Relaxed structures from a DFT study of these cases:
- the reaction OH* + BuNH2 → C4H10N* + H2O (BuNH2 = butylamine) on amorphous SiO2 with 4.1 OH per nm²
- the reaction BuNH2 → C4H10N* + H* (by N-H scission, opening one of the surface's Si-O bonds; BuNH2 = butylamine) on amorphous SiO2 with 4.1 OH per nm²
- butylamine adsorbed on amorphous SiO2 with 4.1 OH per nm²

They can include metastable forms and reference structures, such as a clean host or a free molecule. Learned potentials proposed many of the starting structures, and made any amorphous part.

A slab (H12O60Si29), relaxed in r2SCAN+rVV10 with the first 34 atoms held:
101
Lattice="12.0481 0 0 -0.1842 12.0409 0 0 0 32.5" pbc="T T F"
H 6.495 8.504 6
H 1.397 2.37 6.221
H 5.891 4.253 6.189
H 11.44 11.547 6.236
O 0.269 11.59 6.618
O 0.771 2.226 6.933
O 8.161 3.645 7.092
H 10.634 4.226 7.212
Si 6.606 3.958 7.436
Si 6.571 8.685 7.449
Si 0.771 0.764 7.654
O 7.192 10.182 7.744
H 2.94 4.14 7.884
Si 9.444 3.98 8.027
O 5.941 2.668 8.148
O 7.549 7.546 8.092
O 5.076 8.57 8.086
O 2.237 0.405 8.21
O 6.488 5.182 8.481
O 9.145 0.083 8.704
O 11.695 0.874 8.784
O 9.067 5.368 8.81
O 3.884 10.753 8.875
O 9.703 2.679 8.951
Si 7.654 6.183 8.968
Si 7.948 10.878 9
Si 3.326 0.06 9.346
Si 10.2 1.178 9.301
Si 4.285 9.267 9.312
O 8.806 9.659 9.647
O 2.968 8.441 9.835
O 6.863 11.426 10.101
O 5.329 9.28 10.562
O 2.308 11.819 10.685
Si 3.009 4.296 9.331
O 3.007 5.892 9.458
O 4.472 1.164 9.662
Si 5.362 2.518 9.668
O 4.381 3.748 9.988
O 1.805 3.589 10.157
O 7.316 6.427 10.531
Si 2.849 7.019 10.574
O 6.525 2.625 10.813
O 10.334 1.086 10.903
Si 9.201 9.47 11.213
O 1.411 6.786 11.284
O 10.685 10.002 11.489
O 11.732 3.253 11.557
O 4.141 7.024 11.57
Si 1.3 3.312 11.676
O 8.999 7.961 11.714
Si 7.104 11.482 11.702
O 9.043 3.17 11.782
Si 10.452 2.347 11.923
Si 4.962 8.396 11.909
Si 7.607 2.439 12.007
Si 7.656 7.078 11.965
Si 2.014 0.285 12.14
O 7.934 0.86 12.071
O 8.19 10.368 12.106
O 1.962 1.917 12.222
O 0.332 11.799 12.371
O 6.41 7.998 12.495
O 1.688 4.574 12.643
O 5.857 11.286 12.714
Si 1.17 6.124 12.755
O 3.962 9.25 12.845
Si 11.438 10.572 12.798
O 7.938 6.021 13.141
O 11.709 6.17 13.341
O 0.261 9.324 13.329
O 2.761 11.62 13.271
O 10.709 1.801 13.411
O 7.133 2.771 13.53
O 1.971 7.173 13.72
O 10.388 11.212 13.885
Si 3.359 10.264 13.953
Si 1.166 8.448 14.362
H 7.984 10.289 14.398
Si 5.95 11.228 14.361
Si 10.313 0.676 14.497
Si 8.27 6.376 14.713
O 9.696 7.166 14.726
Si 7.381 1.813 14.827
O 7.133 10.228 14.849
O 6.235 0.692 14.922
O 8.765 0.967 14.865
Si 11.198 6.591 14.86
O 2.272 9.502 14.886
O 4.566 10.662 14.937
H 7.003 8.192 15.185
O 7.11 7.255 15.397
O 0.129 7.788 15.41
O 8.551 5.027 15.547
H 7.891 4.351 15.777
O 11.128 0.864 15.875
O 11.303 5.339 15.866
H 12.008 0.499 15.972
H 10.457 4.888 16.002
O 7.239 2.817 16.101
H 7.301 2.445 16.983

A slab (C4H21NO59Si29), relaxed in r2SCAN+rVV10 with the first 34 atoms held:
114
Lattice="12.0481 0 0 -0.1842 12.0409 0 0 0 32.5" pbc="T T F"
H 6.495 8.504 6
H 1.397 2.37 6.221
H 5.891 4.253 6.189
H 11.44 11.547 6.236
O 0.269 11.59 6.618
O 0.771 2.226 6.933
O 8.161 3.645 7.092
H 10.634 4.226 7.212
Si 6.606 3.958 7.436
Si 6.571 8.685 7.449
Si 0.771 0.764 7.654
O 7.192 10.182 7.744
H 2.94 4.14 7.884
Si 9.444 3.98 8.027
O 5.941 2.668 8.148
O 7.549 7.546 8.092
O 5.076 8.57 8.086
O 2.237 0.405 8.21
O 6.488 5.182 8.481
O 9.145 0.083 8.704
O 11.695 0.874 8.784
O 9.067 5.368 8.81
O 3.884 10.753 8.875
O 9.703 2.679 8.951
Si 7.654 6.183 8.968
Si 7.948 10.878 9
Si 3.326 0.06 9.346
Si 10.2 1.178 9.301
Si 4.285 9.267 9.312
O 8.806 9.659 9.647
O 2.968 8.441 9.835
O 6.863 11.426 10.101
O 5.329 9.28 10.562
O 2.308 11.819 10.685
Si 3.01 4.297 9.331
O 3.012 5.893 9.459
O 4.471 1.163 9.66
Si 5.362 2.516 9.668
O 4.38 3.745 9.989
O 1.8 3.596 10.156
O 7.312 6.436 10.527
Si 2.851 7.02 10.574
O 6.522 2.615 10.814
O 10.327 1.085 10.904
Si 9.2 9.471 11.213
O 1.41 6.791 11.279
O 11.723 3.255 11.549
O 10.68 10.012 11.493
O 4.141 7.025 11.572
Si 1.291 3.318 11.672
O 9.001 7.961 11.715
Si 7.1 11.477 11.702
O 9.03 3.164 11.784
Si 10.443 2.351 11.921
Si 4.965 8.397 11.912
Si 7.594 2.434 12.019
Si 7.66 7.075 11.964
Si 2.009 0.292 12.136
O 7.923 0.853 12.092
O 8.188 10.364 12.106
O 1.96 1.925 12.219
O 0.324 11.816 12.37
O 6.41 7.987 12.505
O 1.672 4.581 12.643
O 5.846 11.253 12.696
Si 1.162 6.134 12.751
O 3.96 9.247 12.849
Si 11.427 10.592 12.801
O 7.954 5.995 13.114
O 11.701 6.187 13.334
O 0.256 9.348 13.333
O 2.755 11.625 13.269
O 10.706 1.814 13.412
O 7.113 2.777 13.533
O 1.961 7.185 13.717
Si 3.358 10.27 13.95
O 10.375 11.235 13.887
Si 5.951 11.222 14.343
Si 1.16 8.465 14.358
H 7.969 10.248 14.385
Si 10.313 0.7 14.509
Si 8.315 6.262 14.694
O 9.69 7.141 14.732
O 6.239 0.695 14.859
O 8.783 1.028 14.922
Si 7.375 1.836 14.854
Si 11.206 6.599 14.862
O 2.271 9.51 14.886
O 7.125 10.225 14.852
O 4.562 10.673 14.934
H 6.948 7.968 15.239
O 8.69 4.89 15.437
O 7.116 7.041 15.445
O 0.121 7.811 15.407
H 5.263 3.37 15.644
H 8.08 4.139 15.706
H -0.008 0.491 15.936
O 11.165 0.875 15.87
H 10.535 4.848 15.947
O 11.359 5.355 15.873
N 7.218 2.857 16.212
C 5.913 3.5 16.514
H 6.07 4.578 16.632
H 4.213 1.327 16.779
H 7.7 2.562 17.053
H 5.718 0.851 17.522
C 4.832 1.476 17.67
C 5.237 2.943 17.757
H 4.35 3.555 17.951
H 5.899 3.094 18.62
H 3.619 12.002 18.837
C 4.083 1.013 18.911
H 3.169 1.594 19.059
H 4.696 1.132 19.808

A slab (C4H21NO59Si29), relaxed in r2SCAN+rVV10 with the first 34 atoms held:
114
Lattice="12.0481 0 0 -0.1842 12.0409 0 0 0 32.5" pbc="T T F"
H 6.495 8.504 6
H 1.397 2.37 6.221
H 5.891 4.253 6.189
H 11.44 11.547 6.236
O 0.269 11.59 6.618
O 0.771 2.226 6.933
O 8.161 3.645 7.092
H 10.634 4.226 7.212
Si 6.606 3.958 7.436
Si 6.571 8.685 7.449
Si 0.771 0.764 7.654
O 7.192 10.182 7.744
H 2.94 4.14 7.884
Si 9.444 3.98 8.027
O 5.941 2.668 8.148
O 7.549 7.546 8.092
O 5.076 8.57 8.086
O 2.237 0.405 8.21
O 6.488 5.182 8.481
O 9.145 0.083 8.704
O 11.695 0.874 8.784
O 9.067 5.368 8.81
O 3.884 10.753 8.875
O 9.703 2.679 8.951
Si 7.654 6.183 8.968
Si 7.948 10.878 9
Si 3.326 0.06 9.346
Si 10.2 1.178 9.301
Si 4.285 9.267 9.312
O 8.806 9.659 9.647
O 2.968 8.441 9.835
O 6.863 11.426 10.101
O 5.329 9.28 10.562
O 2.308 11.819 10.685
Si 3.014 4.3 9.329
O 3.025 5.896 9.449
O 4.47 1.162 9.659
Si 5.36 2.514 9.664
O 4.38 3.744 9.99
O 1.801 3.609 10.155
O 7.316 6.438 10.527
Si 2.855 7.018 10.569
O 6.528 2.609 10.798
O 10.333 1.097 10.905
Si 9.2 9.475 11.216
O 1.412 6.778 11.268
O 11.726 3.27 11.546
O 10.67 10.036 11.51
O 4.143 7.022 11.571
Si 1.294 3.324 11.67
O 9.007 7.964 11.716
Si 7.098 11.477 11.703
O 9.025 3.17 11.786
Si 10.445 2.366 11.919
Si 4.968 8.393 11.911
Si 7.592 2.429 12.005
Si 7.668 7.074 11.965
Si 2.012 0.291 12.138
O 7.932 0.851 12.085
O 8.175 10.356 12.107
O 1.961 1.928 12.208
O 0.328 11.821 12.392
O 6.411 7.978 12.506
O 1.685 4.581 12.649
Si 1.166 6.135 12.745
O 5.847 11.263 12.703
O 3.964 9.245 12.846
Si 11.405 10.618 12.828
O 7.969 5.988 13.107
O 11.706 6.177 13.333
O 2.77 11.627 13.261
O 10.711 1.845 13.414
O 0.21 9.361 13.371
O 7.068 2.767 13.505
O 1.953 7.205 13.699
Si 3.36 10.268 13.946
O 10.346 11.282 13.894
Si 1.146 8.473 14.362
H 7.971 10.222 14.372
Si 5.957 11.202 14.35
Si 10.295 0.749 14.522
H 4.243 2.19 14.609
Si 8.343 6.21 14.69
O 9.704 7.108 14.749
H 1.765 1.944 14.834
Si 7.333 1.853 14.841
O 7.131 10.198 14.844
O 6.247 0.665 14.893
O 8.762 1.082 14.928
H 3.455 3.73 14.898
Si 11.225 6.576 14.869
O 2.265 9.516 14.877
O 4.565 10.657 14.935
H 6.949 7.874 15.28
C 3.695 2.767 15.36
H 5.783 4.324 15.357
O 8.743 4.819 15.384
O 0.134 7.788 15.418
O 7.132 6.946 15.47
C 2.402 2.041 15.716
H 8.117 4.106 15.716
H 0.051 0.934 15.86
O 11.139 0.932 15.884
H 10.586 4.794 15.924
O 11.397 5.323 15.867
H 2.614 1.04 16.106
N 7.105 2.918 16.159
C 5.883 3.757 16.287
H 1.842 2.594 16.475
C 4.574 3.013 16.585
H 4.8 2.062 17.081
H 7.386 2.541 17.056
H 6.092 4.491 17.067
H 3.998 3.605 17.304

A slab (C4H23NO60Si29), relaxed in r2SCAN+rVV10 with the first 34 atoms held:
117
Lattice="12.0481 0 0 -0.1842 12.0409 0 0 0 32.5" pbc="T T F"
H 6.495 8.504 6
H 1.397 2.37 6.221
H 5.891 4.253 6.189
H 11.44 11.547 6.236
O 0.269 11.591 6.618
O 0.771 2.226 6.933
O 8.161 3.645 7.092
H 10.633 4.226 7.212
Si 6.606 3.958 7.436
Si 6.571 8.685 7.449
Si 0.771 0.764 7.654
O 7.192 10.182 7.744
H 2.94 4.14 7.884
Si 9.444 3.98 8.027
O 5.941 2.668 8.148
O 7.549 7.546 8.092
O 5.076 8.57 8.086
O 2.237 0.405 8.21
O 6.488 5.182 8.481
O 9.145 0.083 8.704
O 11.695 0.874 8.784
O 9.067 5.368 8.81
O 3.884 10.753 8.875
O 9.703 2.679 8.951
Si 7.654 6.183 8.968
Si 7.948 10.878 9.001
Si 3.326 0.06 9.347
Si 10.2 1.178 9.301
Si 4.285 9.267 9.312
O 8.806 9.659 9.647
O 2.968 8.441 9.835
O 6.863 11.426 10.101
O 5.329 9.28 10.562
O 2.308 11.819 10.685
Si 3.023 4.298 9.328
O 3.029 5.893 9.455
O 4.471 1.163 9.661
Si 5.369 2.512 9.669
O 4.386 3.743 9.991
O 1.809 3.599 10.151
O 7.317 6.419 10.534
Si 2.859 7.019 10.57
O 6.535 2.619 10.805
O 10.356 1.097 10.902
Si 9.196 9.465 11.213
O 1.415 6.772 11.269
O 10.685 9.988 11.483
O 11.731 3.278 11.553
O 4.138 7.031 11.578
Si 1.298 3.313 11.659
O 9 7.953 11.71
Si 7.11 11.489 11.705
O 9.047 3.177 11.79
Si 10.456 2.361 11.918
Si 4.966 8.402 11.914
O 7.977 0.858 12.027
Si 7.611 2.43 12.009
Si 7.658 7.073 11.968
Si 2.007 0.28 12.14
O 8.179 10.356 12.104
O 1.946 1.918 12.222
O 0.327 11.788 12.365
O 6.412 7.994 12.494
O 1.692 4.568 12.65
Si 1.171 6.128 12.742
O 5.869 11.332 12.73
Si 11.435 10.56 12.792
O 3.976 9.263 12.852
O 7.944 6.029 13.158
O 11.714 6.16 13.332
O 0.256 9.315 13.334
O 2.756 11.623 13.27
O 10.743 1.816 13.409
O 7.117 2.745 13.515
O 1.973 7.169 13.712
O 10.36 11.195 13.858
Si 3.365 10.275 13.959
Si 10.288 0.666 14.445
Si 1.169 8.446 14.364
H 7.976 10.325 14.411
Si 5.951 11.275 14.382
H 1.307 3.577 14.642
Si 8.277 6.41 14.722
O 9.707 7.199 14.726
O 8.742 0.929 14.79
Si 7.383 1.851 14.874
Si 11.195 6.58 14.854
O 2.28 9.495 14.883
O 7.123 10.249 14.855
O 4.563 10.691 14.942
O 6.229 0.725 14.966
H 7.002 8.225 15.168
H 3.339 2.359 15.329
O 7.115 7.292 15.395
O 0.139 7.772 15.411
H 0.332 2.585 15.491
N 0.856 3.456 15.545
O 8.471 5.044 15.583
O 11.245 0.887 15.743
H 11.918 4.526 15.723
H 9.414 4.922 15.842
O 11.155 5.294 15.806
H 7.646 3.685 16.064
H 2.307 1.247 16.216
O 7.322 2.764 16.176
C 2.871 2.185 16.306
H 11.165 0.284 16.484
C 1.894 3.32 16.585
H 2.429 4.271 16.659
H 4.664 1.273 17.026
C 3.957 2.031 17.367
H 4.532 2.96 17.436
H 1.379 3.169 17.536
H 2.824 0.732 18.684
C 3.422 1.645 18.741
H 2.796 2.427 19.176
H 4.239 1.461 19.439
